Relaxed point defects in BiGaSe3 (Ama2)

Each is one defect in a periodic cell, named by the atoms that it adds and removes. Nearby atoms may have rearranged, and its site needn't be the most stable one. Unless it was free, the lattice is the bulk crystal's, which may come from another functional.

One Se vacancy (Bi12Ga12Se35), relaxed in r2SCAN+D4:
59
Lattice="4.0208 -11.177 3.244 -4.0208 11.177 -16.2202 4.0208 22.3541 0" pbc="T T T"
Ga -1.001 25.013 -15.86
Se -2.981 9.164 -14.901
Se -1.076 20.861 -14.836
Bi -1.061 18.697 -12.949
Bi 3.018 18.794 -12.935
Bi 1.026 25.987 -12.944
Ga 0.994 8.592 -12.666
Ga -2.972 8.628 -12.592
Ga -1.011 13.82 -12.633
Se 0.968 20.35 -11.699
Se 3.019 24.367 -11.677
Se 0.992 6.414 -11.604
Se -0.957 9.678 -11.582
Se 1.006 12.765 -11.621
Se -1.011 15.996 -11.592
Se 3.023 15.998 -11.563
Se 1.112 28.817 -11.477
Bi -0.977 7.513 -9.702
Bi 1.018 14.852 -9.727
Ga 0.998 19.761 -9.404
Ga 3.025 24.961 -9.387
Se 1.017 1.536 -8.403
Se -0.991 4.792 -8.362
Se 2.999 13.209 -8.416
Se 1.08 17.584 -8.366
Se 3.015 20.828 -8.373
Ga 0.99 8.232 -6.747
Bi 1.007 3.613 -6.436
Bi 2.985 18.792 -6.441
Ga 3.022 13.79 -6.123
Se 2.927 9.516 -5.325
Se 1.02 -2.002 -5.215
Se 3.035 2.027 -5.164
Se 3.016 24.376 -5.162
Se 0.991 6.267 -5.077
Se 1.014 12.731 -5.076
Se 5.032 12.72 -5.12
Se 3.029 15.967 -5.097
Bi 2.967 7.538 -3.364
Bi 5.025 14.837 -3.25
Ga 0.987 -2.594 -2.921
Ga 3.024 2.614 -2.874
Se 3.078 -1.662 -2.08
Se 0.985 9.135 -1.996
Se 1.016 1.536 -1.867
Se 4.962 9.167 -1.928
Se 3.04 13.221 -1.922
Se 4.918 17.579 -1.891
Se 3.028 4.786 -1.848
Bi 3.03 -3.646 -0.122
Bi 1.017 3.643 -0.011
Bi 5.028 3.638 0.02
Ga 4.958 8.628 0.38
Ga 7.052 13.801 0.367
Se 3.029 2.029 1.304
Se 7.011 9.656 1.347
Se 3.013 -6.388 1.403
Se 5.023 12.755 1.393
Se 4.888 6.463 1.498
